Relaxed structures from a DFT study of RuCl4 adsorbed on Ru/Si-terminated CsCl-type RuSi(110)

They can include metastable forms and reference structures, such as a clean host or a free molecule. Learned potentials proposed many of the starting structures, and made any amorphous part.

A slab (Cl4Ru33Si32), relaxed in rev-vdW-DF2 with the first 32 atoms held:
69
Lattice="10.1525 0 0 -3.3842 9.5719 0 0 0 22.5" pbc="T T F"
Ru 0.846 1.196 6
Si 3.384 1.196 6
Ru 5.922 1.196 6
Si 8.46 1.196 6
Si 0 3.59 6
Ru 2.538 3.59 6
Si 5.076 3.59 6
Ru 7.614 3.59 6
Ru -0.846 5.982 6
Si 1.692 5.982 6
Ru 4.23 5.982 6
Si 6.768 5.982 6
Si -1.692 8.375 6
Ru 0.846 8.375 6
Si 3.384 8.375 6
Ru 5.922 8.375 6
Si 0 0 8.072
Ru 2.538 0 8.072
Si 5.076 0 8.072
Ru 7.614 0 8.072
Ru -0.846 2.393 8.072
Si 1.692 2.393 8.072
Ru 4.23 2.393 8.072
Si 6.768 2.393 8.072
Si -1.692 4.786 8.072
Ru 0.846 4.786 8.072
Si 3.384 4.786 8.072
Ru 5.922 4.786 8.072
Ru -2.538 7.179 8.072
Si 0 7.179 8.072
Ru 2.538 7.179 8.072
Si 5.076 7.179 8.072
Ru 0.884 1.172 10.119
Ru 5.92 1.194 10.067
Ru 2.512 3.606 10.095
Ru 7.616 3.593 10.067
Ru -0.87 6.004 10.149
Ru 4.206 6.002 10.095
Ru 5.958 8.349 10.119
Ru 0.818 8.39 10.148
Si 3.389 1.211 10.198
Si 8.458 1.199 10.163
Si 0 3.581 10.187
Si 5.072 3.592 10.153
Si 1.712 5.968 10.215
Si 6.756 5.974 10.198
Si -1.7 8.381 10.243
Si 3.392 8.379 10.186
Ru 7.626 0.028 12.108
Ru 4.261 2.432 12.11
Ru 9.284 2.372 12.108
Ru 5.897 4.744 12.11
Si 0.055 7.14 12.122
Si 10.122 0.021 12.247
Si 5.129 0.093 12.176
Si 1.712 2.407 12.197
Ru 0.864 4.733 12.185
Si 8.39 4.705 12.175
Ru 2.595 7.18 12.185
Si 5.069 7.155 12.197
Ru 2.533 0.026 12.26
Si 3.384 4.787 12.313
Ru 7.587 7.176 12.26
Si 6.781 2.384 12.372
Ru -0.432 7.486 14.33
Cl 0.042 5.157 14.556
Cl 1.92 7.817 14.556
Cl 2.53 0.197 14.692
Cl 7.428 7.115 14.692

A slab (Cl4Ru33Si32, net moment 0.5 μB), relaxed in rev-vdW-DF2 with the first 32 atoms held:
69
Lattice="10.1525 0 0 -3.3842 9.5719 0 0 0 22.5" pbc="T T F"
Ru 0.846 1.196 6
Si 3.384 1.196 6
Ru 5.922 1.196 6
Si 8.46 1.196 6
Si 0 3.59 6
Ru 2.538 3.59 6
Si 5.076 3.59 6
Ru 7.614 3.59 6
Ru -0.846 5.982 6
Si 1.692 5.982 6
Ru 4.23 5.982 6
Si 6.768 5.982 6
Si -1.692 8.375 6
Ru 0.846 8.375 6
Si 3.384 8.375 6
Ru 5.922 8.375 6
Si 0 0 8.072
Ru 2.538 0 8.072
Si 5.076 0 8.072
Ru 7.614 0 8.072
Ru -0.846 2.393 8.072
Si 1.692 2.393 8.072
Ru 4.23 2.393 8.072
Si 6.768 2.393 8.072
Si -1.692 4.786 8.072
Ru 0.846 4.786 8.072
Si 3.384 4.786 8.072
Ru 5.922 4.786 8.072
Ru -2.538 7.179 8.072
Si 0 7.179 8.072
Ru 2.538 7.179 8.072
Si 5.076 7.179 8.072
Ru 0.881 1.17 10.119
Ru 5.894 1.211 10.149
Ru 2.575 3.565 10.119
Ru 7.611 3.587 10.067
Ru -0.845 5.986 10.067
Ru 4.203 6 10.095
Ru 0.823 8.398 10.149
Ru 5.897 8.395 10.095
Si 3.376 1.203 10.244
Si 8.468 1.2 10.187
Si -0.003 3.592 10.164
Si 5.08 3.604 10.198
Si 1.691 5.974 10.187
Si 6.764 5.986 10.154
Si -1.705 8.367 10.198
Si 3.404 8.361 10.216
Ru -0.835 2.422 12.109
Ru 0.823 4.766 12.109
Ru 5.952 4.825 12.11
Ru 7.588 7.138 12.11
Si 1.748 9.533 12.125
Ru 7.672 0.001 12.185
Si 1.661 2.415 12.249
Si 6.821 2.487 12.174
Si 3.402 4.8 12.198
Si -0.071 7.098 12.174
Ru 2.556 7.126 12.186
Si 6.762 9.55 12.198
Ru 4.224 2.422 12.26
Si 5.076 7.18 12.312
Ru -0.876 9.568 12.26
Si -1.681 4.778 12.37
Ru 4.643 0.308 14.332
Cl 6.996 0.638 14.556
Cl 1.738 7.552 14.559
Cl 4.223 2.591 14.693
Cl -1.034 9.51 14.693

A slab (Cl4Ru33Si32), relaxed in rev-vdW-DF2 with the first 32 atoms held:
69
Lattice="10.1525 0 0 -3.3842 9.5719 0 0 0 22.5" pbc="T T F"
Ru 0.846 1.196 6
Si 3.384 1.196 6
Ru 5.922 1.196 6
Si 8.46 1.196 6
Si 0 3.59 6
Ru 2.538 3.59 6
Si 5.076 3.59 6
Ru 7.614 3.59 6
Ru -0.846 5.982 6
Si 1.692 5.982 6
Ru 4.23 5.982 6
Si 6.768 5.982 6
Si -1.692 8.375 6
Ru 0.846 8.375 6
Si 3.384 8.375 6
Ru 5.922 8.375 6
Si 0 0 8.072
Ru 2.538 0 8.072
Si 5.076 0 8.072
Ru 7.614 0 8.072
Ru -0.846 2.393 8.072
Si 1.692 2.393 8.072
Ru 4.23 2.393 8.072
Si 6.768 2.393 8.072
Si -1.692 4.786 8.072
Ru 0.846 4.786 8.072
Si 3.384 4.786 8.072
Ru 5.922 4.786 8.072
Ru -2.538 7.179 8.072
Si 0 7.179 8.072
Ru 2.538 7.179 8.072
Si 5.076 7.179 8.072
Ru 0.856 1.197 10.095
Ru 5.894 1.208 10.099
Ru 7.614 3.59 10.082
Ru -0.818 5.971 10.099
Ru 4.221 5.982 10.095
Ru 0.846 8.375 10.122
Ru 5.922 8.375 10.069
Si 3.369 1.201 10.223
Si 8.464 1.217 10.156
Si 0.006 3.604 10.21
Ru 2.538 3.59 10.15
Si 5.07 3.575 10.21
Si 1.708 5.978 10.223
Si 6.764 5.962 10.156
Si -1.712 8.374 10.177
Si 3.404 8.377 10.177
Ru 7.636 0.059 12.087
Ru -0.842 2.409 12.126
Ru 5.918 4.769 12.126
Ru 7.593 7.12 12.087
Ru 4.198 2.34 12.223
Si 6.802 2.426 12.25
Ru 0.878 4.838 12.223
Si 8.427 4.753 12.25
Si -0.022 7.214 12.188
Ru 2.646 7.186 12.183
Si 5.124 7.18 12.207
Si 1.714 9.537 12.188
Ru -0.954 9.565 12.183
Si 6.72 9.57 12.207
Si 1.665 2.415 12.265
Si 3.411 4.764 12.265
Ru 0.846 8.375 14.143
Cl 4.72 1.192 14.552
Cl 0.356 5.987 14.552
Cl 3.02 7.654 14.642
Cl -1.328 9.098 14.642
